Relaxed point defects in GaNbP2SO12 (Cc)

Each is one defect in a periodic cell, named by the atoms that it adds and removes. Nearby atoms may have rearranged, and its site needn't be the most stable one. Unless it was free, the lattice is the bulk crystal's, which may come from another functional.

Cl in place of one O atom (ClGa6Nb6O71P12S6, atomic moments summing to 0.8 μB), loosely relaxed in r2SCAN:
102
Lattice="4.9539 0 -7.3156 -9.8389 0 -7.2246 7.3964 12.8288 -0.0455" pbc="T T T"
Cl -2.613 2.099 -13.765
O -0.93 5.812 -12.551
P 0.385 4.954 -12.403
P 2.292 8.687 -12.407
O 4.416 11.967 -12.199
O -0.053 3.545 -12.12
O 1.332 9.751 -12.02
S -2.737 0.584 -11.818
O -1.312 0.728 -11.532
O -4.611 3.634 -11.169
O 1.163 5.552 -11.179
O 2.686 7.838 -11.165
O -6.266 1.449 -10.997
Ga 0.059 10.71 -10.979
Ga 0.085 2.068 -10.912
O -3.575 0.925 -10.632
O 1.689 2.956 -10.091
Nb 2.49 6.361 -9.936
O -0.275 9.102 -9.902
Nb -4.992 2.304 -9.795
O -1.236 2.889 -9.782
O 0.357 0.667 -9.613
O 1.462 11.411 -9.615
O -6.388 3.337 -9.007
O 4.012 7.065 -8.945
O 1.087 7.219 -8.948
S 2.165 3.244 -8.751
P 5.347 7.894 -8.815
O -3.483 2.894 -8.715
O 2.537 4.694 -8.718
P -0.094 8.231 -8.696
P -1.994 3.378 -8.588
O -3.962 6.715 -8.605
O 4.968 9.319 -8.553
O 8.649 11.466 -8.634
O 6.157 11.765 -8.638
P 7.458 12.5 -8.592
O -5.343 0.699 -8.545
O -1.978 4.874 -8.47
S 2.121 12.04 -8.49
O 3.3 2.413 -8.425
O 3.51 11.644 -8.449
O -1.314 7.501 -8.254
O 1.096 3.078 -7.754
O 7.445 4.924 -7.566
O 6.056 7.267 -7.574
O 8.807 7.435 -7.57
O -1.219 11.301 -7.556
O 0.482 9.097 -7.523
Ga 5.028 2.194 -7.43
Ga 4.986 10.83 -7.394
O -1.465 2.699 -7.28
Ga -2.547 6.285 -7.315
O 0.207 0.392 -7.172
O 1.444 11.736 -7.207
O 4.592 3.77 -6.378
O 6.577 10.043 -6.412
O -3.753 5.091 -6.344
Nb 7.348 6.415 -6.344
Nb 0.02 10.494 -6.264
O 4.166 1.032 -6.152
Nb 0.06 2.054 -6.191
O -3.11 7.786 -6.203
O 3.742 9.963 -6.218
O 5.02 12.355 -6.21
O -1.094 5.721 -6.092
O -1.31 9.376 -5.471
O 1.797 1.608 -5.424
O 6.026 5.523 -5.288
O 0.148 3.861 -5.206
O 7.253 8.092 -5.194
S 7.162 9.59 -5.166
P 3.109 0.807 -5.106
P 4.781 4.568 -5.125
P 2.967 9.458 -5.05
O 1.512 10.033 -5.109
O 8.501 10.116 -5.051
S -0.252 5.285 -5.009
O 0.929 6.121 -4.996
O 2.894 7.959 -5.02
P -2.463 0.373 -4.941
O -3.687 1.224 -4.865
O -1.161 1.276 -4.913
O 10.2 12.189 -4.949
O 3.59 5.372 -4.75
O 6.336 9.904 -3.995
Ga 2.425 6.607 -3.792
O -0.978 5.306 -3.726
O 3.56 10.001 -3.716
O 5.063 12.341 -3.691
O 8.608 11.731 -2.819
O 1.966 5.148 -2.677
O 3.976 7.174 -2.663
O 1.229 7.747 -2.741
Nb 4.966 10.765 -2.571
P 2.138 4.175 -1.57
O 5.095 8.976 -1.556
O 6.507 11.374 -1.56
S 4.685 7.541 -1.462
P 7.925 12.032 -1.518
O 0.932 3.305 -1.448
O 0.426 0.669 -1.227

Cl in place of one O atom (ClGa6Nb6O71P12S6, charge -1), loosely relaxed in HSE06:
102
Lattice="4.9539 0 -7.3156 -9.8389 0 -7.2246 7.3964 12.8288 -0.0455" pbc="T T T"
Cl -2.888 2.018 -13.645
O -0.842 5.83 -12.594
P 0.465 4.992 -12.376
P 2.319 8.771 -12.382
O 4.532 12.093 -12.292
O 0.069 3.576 -12.142
O 1.308 9.802 -12.048
O -1.324 0.963 -11.727
S -2.369 0.151 -11.064
O -6.215 1.393 -11.064
O -4.776 3.711 -11.13
O 1.145 5.616 -11.115
O 2.646 7.92 -11.118
Ga 0.037 10.736 -10.988
Ga 0.04 2.086 -10.937
O -3.564 1.075 -10.849
O 1.572 2.951 -9.977
O -1.212 11.737 -9.987
Nb -4.916 2.23 -9.893
O -1.221 3.037 -9.864
Nb 2.441 6.448 -9.899
O -0.25 9.144 -9.891
O 1.512 11.432 -9.746
O 0.159 0.605 -9.63
O -6.337 3.074 -8.9
O 3.945 7.085 -8.862
O 1.089 7.302 -8.89
O -3.454 2.917 -8.795
S 2.164 3.309 -8.718
O 2.424 4.776 -8.74
P 5.35 7.77 -8.745
P -0.114 8.304 -8.663
O 8.664 11.477 -8.694
O -5.114 0.599 -8.621
P -1.985 3.404 -8.636
S 2.165 11.961 -8.576
P 7.46 12.473 -8.553
O 3.384 2.59 -8.543
O -4.009 6.744 -8.505
O 5.144 9.233 -8.538
O 3.482 11.382 -8.486
O -1.957 4.878 -8.378
O 6.203 11.685 -8.45
O -1.339 7.524 -8.332
O 1.24 3.101 -7.599
O 8.741 7.499 -7.566
O 6.01 7.119 -7.5
O 0.372 9.154 -7.471
O -1.293 11.388 -7.503
Ga 5.027 2.228 -7.417
O -1.415 2.61 -7.419
O 1.395 11.717 -7.354
Ga -2.482 6.352 -7.288
Ga 4.963 10.71 -7.345
O 0.328 0.412 -7.188
Nb 7.407 6.315 -6.367
O 3.845 1.084 -6.32
O 4.447 3.806 -6.35
O 6.513 9.992 -6.273
Nb 0.031 2.049 -6.206
O -3.589 5.164 -6.245
O -3.022 7.871 -6.195
O 3.743 9.741 -6.246
Nb -0.023 10.645 -6.231
O 4.819 12.262 -6.198
O -0.94 5.986 -6.074
O -1.286 9.487 -5.373
O -0.228 3.837 -5.26
O 6.171 5.348 -5.332
O 1.65 1.651 -5.25
O 7.238 8 -5.185
O 1.542 10.199 -5.151
P 2.993 0.823 -5.13
P 4.782 4.611 -5.144
S 7.141 9.475 -5.089
P -2.5 0.307 -4.954
O -1.186 1.162 -5.034
S -0.279 5.297 -5
P 2.902 9.452 -5.048
O 8.46 10.026 -4.984
O 10.058 12.208 -4.983
O 3.793 5.674 -4.852
O 1.066 5.782 -4.925
O 2.618 8 -4.911
O -3.652 1.218 -4.775
O 6.346 9.74 -3.887
Ga 2.478 6.534 -3.754
O 3.584 10.001 -3.759
O -1.01 5.443 -3.742
O 5.111 12.27 -3.725
O 2.365 4.958 -2.756
O 1.185 7.472 -2.662
O 3.988 7.252 -2.633
Nb 4.98 10.732 -2.585
P 2.302 4.06 -1.574
O 6.497 11.334 -1.588
O 5.086 9.004 -1.494
P 7.882 12.065 -1.51
O 0.97 3.415 -1.44
S 4.666 7.584 -1.416
O 0.283 0.692 -1.292
O 2.676 4.916 -0.31

Cl in place of one O atom (ClGa6Nb6O71P12S6, charge +1), loosely relaxed in HSE06:
102
Lattice="4.9539 0 -7.3156 -9.8389 0 -7.2246 7.3964 12.8288 -0.0455" pbc="T T T"
Cl -2.665 1.871 -13.434
O -0.918 5.869 -12.525
P 0.404 5.024 -12.38
P 2.3 8.787 -12.405
O 4.463 12.144 -12.426
O -0.003 3.601 -12.147
O 1.328 9.85 -12.07
S -2.56 0.618 -11.898
O -1.188 0.697 -11.559
O 1.163 5.613 -11.15
O -4.616 3.657 -11.103
O 2.613 7.931 -11.145
O -6.206 1.447 -11.007
Ga 0.03 10.743 -10.986
O -3.491 1.066 -10.913
Ga 0.125 2.175 -10.862
O 1.529 3.146 -9.962
O -1.231 11.744 -9.968
O -1.31 2.996 -9.927
Nb 2.481 6.456 -9.945
O -0.233 9.126 -9.906
Nb -4.968 2.294 -9.796
O 1.516 11.442 -9.785
O 0.27 0.761 -9.553
O -6.3 3.241 -8.893
O 1.056 7.215 -8.944
O 3.95 7.18 -8.914
P 5.366 7.85 -8.795
O -3.455 2.829 -8.739
S 2.157 3.394 -8.694
O 2.552 4.815 -8.673
P -0.131 8.205 -8.744
O 8.604 11.498 -8.725
O -5.127 0.608 -8.647
O 3.335 2.551 -8.621
P -1.988 3.37 -8.646
O -4.005 6.759 -8.553
S 2.159 11.956 -8.609
P 7.458 12.558 -8.554
O 5.204 9.306 -8.528
O 3.476 11.398 -8.516
O 6.144 11.859 -8.51
O -2.003 4.838 -8.39
O -1.369 7.481 -8.376
O 1.28 3.161 -7.561
O 6.042 7.136 -7.585
Ga 4.783 2.179 -7.469
O -1.359 2.592 -7.451
O 8.77 7.461 -7.532
O 0.404 9.026 -7.508
O -1.287 11.209 -7.529
Ga 4.982 10.796 -7.366
O 1.372 11.708 -7.394
Ga -2.541 6.335 -7.312
O 0.355 0.418 -7.142
O 4.605 3.709 -6.302
O -3.713 5.195 -6.295
Nb 7.361 6.416 -6.321
O 3.783 9.772 -6.265
O 6.55 10.185 -6.264
Nb 0.032 10.44 -6.332
O 3.91 1.079 -6.221
Nb 0.023 2.048 -6.181
O -3.017 7.903 -6.233
O 4.737 12.345 -6.224
O -1.019 5.956 -6.08
O -1.262 9.47 -5.36
O -0.213 3.848 -5.256
O 6.067 5.472 -5.293
O 1.68 1.711 -5.226
O 7.155 8.104 -5.249
O 1.552 10.095 -5.203
P 2.981 0.859 -5.062
P 4.805 4.562 -5.088
P 2.963 9.407 -5.076
S 7.138 9.587 -5.097
P -2.536 0.347 -4.953
O -1.2 1.185 -5.024
S -0.298 5.308 -5.023
O 1.027 5.853 -4.98
O 2.762 7.935 -4.953
O 8.493 10.032 -4.979
O 10.047 12.254 -4.923
O -3.654 1.303 -4.754
O 3.646 5.4 -4.723
O 6.363 9.832 -3.886
O 3.576 9.993 -3.774
O -0.997 5.451 -3.74
Ga 2.409 6.517 -3.744
O 5.057 12.291 -3.738
O 1.17 7.591 -2.746
O 2.012 4.993 -2.605
O 3.917 7.143 -2.595
Nb 4.936 10.748 -2.589
O 5.002 8.986 -1.556
O 6.456 11.374 -1.566
P 7.878 11.996 -1.465
P 2.236 4.103 -1.444
S 4.636 7.554 -1.426
O 1.123 3.155 -1.168
O 0.408 0.621 -1.081
O 2.634 4.894 -0.179

Cl in place of one O atom (ClGa6Nb6O71P12S6, atomic moments summing to 0.8 μB), loosely relaxed in HSE06:
102
Lattice="4.9539 0 -7.3156 -9.8389 0 -7.2246 7.3964 12.8288 -0.0455" pbc="T T T"
O -0.915 5.804 -12.589
P 0.407 4.977 -12.384
P 2.297 8.73 -12.403
O 4.482 11.982 -12.201
O 0.004 3.56 -12.12
O 1.305 9.774 -12.059
S -2.739 0.606 -11.849
O -1.335 0.816 -11.581
O -4.61 3.642 -11.136
O 1.123 5.597 -11.141
O 2.648 7.884 -11.15
O -6.253 1.478 -11.018
Ga 0.064 10.726 -10.972
Ga 0.081 2.086 -10.906
O -3.584 0.924 -10.671
O 1.646 2.955 -10.029
O -1.166 11.751 -9.969
Nb 2.469 6.406 -9.943
O -0.262 9.11 -9.913
Nb -4.981 2.286 -9.803
O -1.231 2.944 -9.809
O 1.539 11.368 -9.681
O 0.275 0.646 -9.637
O -6.359 3.291 -8.973
O 4.004 7.07 -8.964
O 1.105 7.261 -8.931
P 5.354 7.861 -8.79
O -3.467 2.835 -8.732
S 2.161 3.292 -8.726
O 2.498 4.74 -8.742
P -0.106 8.24 -8.71
O 8.685 11.503 -8.673
O -5.328 0.651 -8.607
P -2.001 3.377 -8.608
O 6.204 11.723 -8.567
P 7.471 12.501 -8.589
O 3.321 2.499 -8.451
O -2.041 4.861 -8.46
O -3.979 6.768 -8.55
O 5.019 9.293 -8.542
S 2.139 12.003 -8.538
O 3.517 11.616 -8.44
O -1.319 7.479 -8.322
O 1.155 3.126 -7.677
O 8.764 7.453 -7.581
O 6.023 7.223 -7.534
O 0.402 9.108 -7.514
O -1.263 11.336 -7.495
Ga 4.997 2.189 -7.435
Ga 4.985 10.797 -7.383
O -1.427 2.692 -7.326
Ga -2.527 6.305 -7.316
O 1.412 11.695 -7.297
O 0.254 0.432 -7.2
Cl -7.596 1.989 -6.514
O 4.629 3.75 -6.344
O -3.686 5.135 -6.284
Nb 7.359 6.398 -6.348
O 6.552 10.036 -6.343
Nb 0.008 10.508 -6.264
O 4.069 1.05 -6.187
Nb 0.049 2.062 -6.196
O -1.008 5.758 -6.163
O -3.042 7.829 -6.214
O 3.749 9.883 -6.248
O 4.952 12.328 -6.204
O 1.742 1.619 -5.37
O -1.301 9.434 -5.415
O 6.074 5.494 -5.284
O 0.06 3.849 -5.201
O 7.298 8.08 -5.209
O 1.524 10.06 -5.154
P 3.067 0.828 -5.098
P 4.813 4.564 -5.107
P 2.961 9.453 -5.062
S 7.156 9.561 -5.129
O -1.166 1.249 -4.966
S -0.266 5.287 -5.032
O 0.946 6.053 -4.957
O 2.85 7.967 -4.967
O 8.458 10.144 -4.992
P -2.465 0.352 -4.944
O 10.164 12.217 -4.93
O -3.669 1.213 -4.811
O 3.645 5.404 -4.764
O 6.32 9.805 -3.954
O -1.055 5.359 -3.799
Ga 2.442 6.575 -3.77
O 3.57 10.04 -3.755
O 5.113 12.311 -3.71
O 2.026 5.075 -2.705
O 1.258 7.678 -2.687
O 3.988 7.151 -2.644
Nb 4.974 10.754 -2.593
P 2.171 4.143 -1.564
O 5.028 8.993 -1.557
O 6.524 11.307 -1.599
P 7.908 12.024 -1.491
O 0.961 3.286 -1.425
S 4.663 7.559 -1.448
O 0.315 0.65 -1.224
O 2.508 4.932 -0.267

Ge in place of one Ga atom (Ga5GeNb6O72P12S6, charge +1), loosely relaxed in r2SCAN:
102
Lattice="4.9539 0 -7.3156 -9.8389 0 -7.2246 7.3964 12.8288 -0.0455" pbc="T T T"
O -3.53 1.523 -13.328
O 4.784 12.323 -12.451
P 0.5 5.053 -12.383
O -0.922 5.727 -12.393
O -1.423 1.57 -12.284
P 2.368 8.813 -12.339
S -2.729 0.961 -12.237
O 0.37 3.586 -12.142
O 1.265 9.695 -11.9
O -6.108 1.464 -11.176
O 1.258 5.724 -11.201
O -4.527 3.669 -11.072
O 2.887 7.95 -11.145
Ga -0.01 2.155 -10.964
Ga -0.038 10.73 -10.959
O -3.388 1.145 -10.937
O -1.278 3.232 -10.036
O -0.431 0.628 -9.863
Nb 2.536 6.506 -9.921
Nb -4.853 2.206 -9.827
O -0.448 9.205 -9.845
O 1.497 2.747 -9.665
O 1.392 11.359 -9.678
O 8.549 11.705 -9.053
O 1.147 7.441 -9.007
O -6.288 3.093 -8.914
O 2.386 4.794 -8.755
O 4.008 7.09 -8.777
P 5.421 7.772 -8.774
O -5.06 0.541 -8.722
O -3.375 2.819 -8.741
P -1.961 3.515 -8.732
P -0.115 8.318 -8.689
O 3.517 11.292 -8.653
P 7.29 12.587 -8.735
O 3.584 2.725 -8.574
S 2.235 3.332 -8.578
O -3.876 7.023 -8.609
S 2.2 11.883 -8.608
O -2.122 4.976 -8.497
O 5.287 9.239 -8.542
O -1.219 7.437 -8.254
O 6.182 11.71 -8.301
O 6.185 7.103 -7.59
O 0.411 0.624 -7.498
O -1.206 2.843 -7.548
O 0.397 9.183 -7.491
O -1.217 11.433 -7.531
O 8.938 7.403 -7.357
Ga 4.892 10.664 -7.355
Ge 4.893 2.117 -7.321
O 1.583 3.159 -7.276
Ga -2.514 6.407 -7.304
O 1.557 11.723 -7.292
O 3.662 1.062 -6.444
O -3.794 5.335 -6.384
O 3.608 9.589 -6.437
Nb 0.043 2.06 -6.253
Nb 7.455 6.358 -6.289
O 4.517 3.582 -6.232
O -2.911 7.944 -6.193
Nb 0.075 10.608 -6.248
O 4.485 12.198 -6.248
O -1.089 5.75 -6.021
O 6.31 10.031 -6.048
O 6.039 5.397 -5.393
O -1.318 1.111 -5.34
O -1.323 9.694 -5.34
P 2.959 0.796 -5.106
O 1.568 1.488 -5.147
O -0.167 3.727 -5.105
P 4.815 4.501 -5.054
O 7.262 8.018 -5.144
P 2.949 9.307 -5.12
O 1.536 10.006 -5.12
P -2.586 0.232 -5.029
O 1.03 5.793 -4.987
S 7.118 9.5 -4.983
O 8.432 10.108 -5.022
S -0.293 5.21 -4.95
O 2.802 7.843 -4.875
O 10.219 12.156 -4.95
O 3.642 5.323 -4.693
O -3.692 1.121 -4.608
O 3.715 9.984 -3.944
O 5.319 12.206 -3.877
Ga 2.398 6.401 -3.694
O 6.481 9.665 -3.662
O -0.935 5.386 -3.634
O 1.137 7.479 -2.768
O 8.547 11.869 -2.795
O 1.984 4.851 -2.554
Nb 4.972 10.753 -2.646
O 3.85 7.025 -2.426
O 4.739 9.075 -1.508
O 6.45 11.417 -1.506
P 7.859 12.081 -1.478
P 2.319 4.004 -1.374
S 4.634 7.591 -1.355
O 0.316 0.75 -1.174
O 1.179 3.119 -0.945
O 2.809 4.845 -0.174

Ge in place of one Ga atom (Ga5GeNb6O72P12S6, charge -1), loosely relaxed in r2SCAN:
102
Lattice="4.9539 0 -7.3156 -9.8389 0 -7.2246 7.3964 12.8288 -0.0455" pbc="T T T"
O -3.546 1.029 -13.221
P 0.485 5.103 -12.381
O -0.873 5.887 -12.423
O 0.195 3.639 -12.295
P 2.371 8.87 -12.324
O -1.423 1.434 -12.249
O 5.018 12.071 -12.186
S -2.683 0.718 -12.126
O 1.42 10.005 -12.121
O -4.441 3.454 -11.362
O -6.184 1.313 -11.152
O 1.204 5.629 -11.102
Ga -0.11 2.238 -11.038
O 2.502 8.014 -11.035
Ga 0.042 10.593 -10.91
O -3.329 0.953 -10.812
O -1.493 3.262 -10.175
Nb -4.861 2.184 -9.975
O 0.101 8.891 -10.025
Nb 2.513 6.453 -9.877
O -0.358 0.726 -9.845
O 1.056 3.213 -9.789
O 1.496 11.438 -9.789
O -1.233 11.104 -9.601
O -6.128 3.329 -9.164
O 3.12 2.307 -8.991
O 8.503 11.712 -9.041
O 2.681 4.685 -8.884
O -3.464 2.858 -8.765
S 2.1 3.298 -8.792
P -2.055 3.526 -8.807
O 3.991 7.2 -8.841
P 5.432 7.83 -8.833
O -5.073 0.573 -8.65
O 1.109 7.102 -8.711
P -0.038 8.183 -8.722
P 7.297 12.66 -8.729
S 2.17 11.925 -8.608
O -2.137 4.992 -8.501
O -4.04 6.979 -8.522
O -1.371 7.56 -8.487
O 5.377 9.293 -8.519
O 3.466 11.286 -8.523
P -1.958 11.83 -8.526
O 6.122 11.842 -8.335
O -1.239 2.807 -7.688
O 6.189 7.068 -7.708
O 0.433 0.648 -7.471
O 0.326 9.12 -7.537
Ge 4.826 1.955 -7.387
O 1.496 3.251 -7.435
Ga -2.487 6.479 -7.351
O 1.374 11.694 -7.381
Ga 4.964 10.737 -7.318
O 8.911 7.662 -7.188
O -1.42 11.286 -7.163
O 3.846 9.547 -6.359
O 3.471 0.526 -6.331
Nb 0.047 2.174 -6.33
O -3.631 5.402 -6.272
Nb 7.44 6.372 -6.333
O 4.066 4.138 -6.195
O -0.802 6.077 -6.24
O -2.872 8.015 -6.2
Nb 0.099 10.499 -6.176
O 4.49 12.253 -6.182
O 6.526 10.286 -6.061
O -1.291 1.194 -5.356
O 6.119 5.39 -5.414
O -0.311 3.907 -5.301
O 1.535 1.669 -5.18
O 6.927 8.048 -5.225
O 1.674 9.902 -5.21
S -0.208 5.387 -5.109
P 3.088 9.259 -5.098
O -1.131 9.457 -5.141
P -2.558 0.342 -5.004
P 2.754 0.663 -5.037
P 4.776 4.63 -5.004
O 1.195 5.731 -5.008
S 7.124 9.506 -4.994
O 2.957 7.789 -4.881
O 8.541 9.769 -4.925
O -3.645 1.26 -4.587
O 9.552 12.22 -4.561
O 4.054 5.522 -4.037
O -0.935 5.663 -3.864
O 3.745 9.966 -3.88
O 5.31 12.312 -3.829
O 6.473 9.778 -3.696
Ga 2.457 6.465 -3.611
O 1.08 7.58 -2.875
Nb 4.989 10.835 -2.615
O 1.906 4.995 -2.51
O 3.638 7.375 -2.225
P 2.434 4.094 -1.43
O 4.9 9.202 -1.378
O 6.383 11.389 -1.4
O 0.558 0.496 -1.304
S 4.577 7.759 -1.209
O 1.476 3.098 -0.917
O 3.002 4.986 -0.264

Ge in place of one Ga atom (Ga5GeNb6O72P12S6, charge +1), relaxed in HSE06:
102
Lattice="4.9539 0 -7.3156 -9.8389 0 -7.2246 7.3964 12.8288 -0.0455" pbc="T T T"
O -3.46 1.532 -13.394
O 4.776 12.339 -12.477
P 0.494 5.077 -12.359
O -0.92 5.756 -12.427
S -2.733 0.969 -12.262
P 2.379 8.832 -12.333
O -1.432 1.564 -12.241
O 0.349 3.616 -12.117
O 1.261 9.718 -11.955
O 1.205 5.751 -11.152
O -6.17 1.49 -11.127
O 2.826 7.96 -11.117
O -3.461 1.164 -11.013
Ga 0.017 2.153 -10.963
O -4.597 3.694 -11.045
Ga -0.018 10.736 -10.956
O -1.219 3.213 -9.979
O -0.351 0.607 -9.866
Nb 2.516 6.505 -9.917
O -0.371 9.185 -9.852
Nb -4.876 2.213 -9.828
O 1.572 2.734 -9.72
O 1.454 11.351 -9.731
O 8.577 11.685 -8.984
O 1.178 7.428 -8.944
O -5.049 0.523 -8.752
O -3.368 2.787 -8.789
O -6.254 3.085 -8.849
O 2.385 4.78 -8.784
O 4.008 7.049 -8.812
P -1.964 3.493 -8.714
P 5.411 7.743 -8.749
P -0.102 8.299 -8.686
P 7.298 12.562 -8.731
S 2.238 3.327 -8.603
O -3.882 7.027 -8.565
O 3.504 11.285 -8.608
S 2.198 11.877 -8.629
O 3.578 2.737 -8.526
O -2.154 4.945 -8.477
O 5.247 9.203 -8.525
O 6.174 11.672 -8.376
O -1.22 7.41 -8.316
O 0.335 0.598 -7.463
O -1.253 2.821 -7.506
O 6.131 7.082 -7.536
O 0.331 9.168 -7.463
O -1.274 11.402 -7.489
O 8.873 7.386 -7.427
Ga 4.914 10.66 -7.356
O 1.49 11.715 -7.358
Ge 4.918 2.117 -7.316
O 1.519 3.146 -7.349
Ga -2.489 6.408 -7.301
O 3.711 1.089 -6.383
O 3.654 9.616 -6.376
Nb 0.023 2.059 -6.254
O -3.746 5.365 -6.324
Nb 7.435 6.351 -6.286
O 4.58 12.217 -6.257
O 4.599 3.607 -6.238
O -2.835 7.964 -6.198
Nb 0.049 10.61 -6.247
O -1.019 5.762 -6.077
O 6.385 10.03 -6.116
O -1.29 1.134 -5.27
O 6.07 5.416 -5.329
O -1.294 9.706 -5.277
O 1.565 1.515 -5.19
O 7.276 8.029 -5.169
O 1.532 10.046 -5.158
P 2.948 0.821 -5.087
O -0.159 3.743 -5.134
P 4.824 4.527 -5.053
P 2.935 9.339 -5.096
P -2.572 0.252 -5.025
S -0.293 5.215 -4.972
S 7.121 9.502 -5.009
O 8.426 10.104 -4.977
O 1.021 5.794 -4.94
O 2.76 7.883 -4.853
O 10.186 12.188 -4.932
O 3.646 5.367 -4.761
O -3.7 1.14 -4.674
O 3.659 10.013 -3.895
O 5.254 12.221 -3.849
O -1.003 5.395 -3.704
Ga 2.421 6.407 -3.697
O 6.411 9.671 -3.738
O 1.186 7.447 -2.703
O 8.586 11.847 -2.741
O 2.063 4.828 -2.569
Nb 4.951 10.757 -2.641
O 3.919 7.017 -2.484
O 4.744 9.058 -1.533
O 6.447 11.379 -1.543
P 7.845 12.054 -1.459
P 2.329 3.985 -1.375
S 4.635 7.585 -1.379
O 0.269 0.714 -1.152
O 1.174 3.092 -1.01
O 2.74 4.834 -0.155

Ge in place of one Ga atom (Ga5GeNb6O72P12S6, atomic moments summing to 0.9 μB), loosely relaxed in HSE06:
102
Lattice="4.9539 0 -7.3156 -9.8389 0 -7.2246 7.3964 12.8288 -0.0455" pbc="T T T"
O -3.422 1.543 -13.417
O 4.828 12.341 -12.533
P 0.471 5.088 -12.364
O -0.946 5.748 -12.418
S -2.704 0.97 -12.281
O -1.401 1.569 -12.265
P 2.377 8.831 -12.339
O 0.351 3.624 -12.125
O 1.231 9.686 -11.967
O 1.194 5.762 -11.16
O -6.162 1.501 -11.139
O 2.824 7.959 -11.123
O -3.423 1.116 -11.038
Ga 0.012 2.161 -10.973
O -4.538 3.776 -11.025
Ga -0.002 10.743 -10.947
O -1.208 3.211 -9.972
O -0.337 0.602 -9.881
Nb 2.515 6.506 -9.919
Nb -4.85 2.189 -9.819
O -0.382 9.191 -9.837
O 1.553 2.744 -9.711
O 1.472 11.306 -9.726
O 8.582 11.682 -8.985
O 1.171 7.427 -8.949
O -3.329 2.733 -8.751
O -6.321 3.041 -8.775
O 2.398 4.779 -8.788
O 4.014 7.061 -8.83
P 5.412 7.771 -8.769
P -1.967 3.472 -8.709
P -0.12 8.283 -8.686
P 7.307 12.566 -8.737
O -5.201 0.503 -8.63
S 2.236 3.326 -8.597
O -3.878 7.025 -8.578
O 5.219 9.232 -8.56
O 3.527 11.345 -8.622
S 2.187 11.876 -8.615
O 3.556 2.709 -8.516
O -2.168 4.925 -8.475
O -1.234 7.372 -8.357
O 6.179 11.686 -8.375
O 6.138 7.141 -7.554
O 0.349 0.606 -7.476
O -1.22 2.828 -7.496
O -1.256 11.393 -7.499
O 8.887 7.389 -7.429
O 0.284 9.113 -7.433
Ga 4.897 10.676 -7.371
Ge 4.935 2.135 -7.303
O 1.519 3.166 -7.339
Ga -2.498 6.392 -7.314
O 1.516 11.56 -7.341
O 3.74 1.072 -6.385
O 3.64 9.632 -6.375
Nb 0.046 2.06 -6.252
O -3.777 5.382 -6.332
Nb 7.406 6.342 -6.303
O 4.579 12.225 -6.251
O 4.585 3.594 -6.205
O -2.81 7.963 -6.211
Nb 0.06 10.596 -6.244
O -1.042 5.72 -6.082
O 6.379 10.034 -6.124
O 6.021 5.473 -5.366
O -1.277 1.132 -5.274
O -1.319 9.734 -5.26
O 1.581 1.499 -5.206
O 7.292 8.047 -5.17
P 2.976 0.82 -5.081
O -0.129 3.739 -5.112
P 2.939 9.333 -5.089
O 1.521 10.009 -5.128
P -2.563 0.263 -5.025
P 4.816 4.523 -5.014
S -0.298 5.209 -4.971
S 7.123 9.51 -5.018
O 8.415 10.139 -4.972
O 0.997 5.826 -4.945
O 10.215 12.183 -4.929
O 3.607 5.351 -4.779
O 2.796 7.873 -4.848
O -3.682 1.163 -4.677
O 3.663 10.021 -3.894
O 5.254 12.234 -3.843
O -1.015 5.386 -3.705
Ga 2.425 6.386 -3.694
O 6.406 9.683 -3.746
O 1.192 7.475 -2.721
O 8.6 11.86 -2.744
O 2.055 4.837 -2.568
Nb 4.964 10.758 -2.641
O 3.921 7.028 -2.488
O 4.757 9.061 -1.536
O 6.461 11.39 -1.548
P 7.865 12.065 -1.457
P 2.33 3.962 -1.388
S 4.639 7.584 -1.38
O 0.298 0.721 -1.146
O 1.098 3.16 -1.017
O 2.7 4.858 -0.159
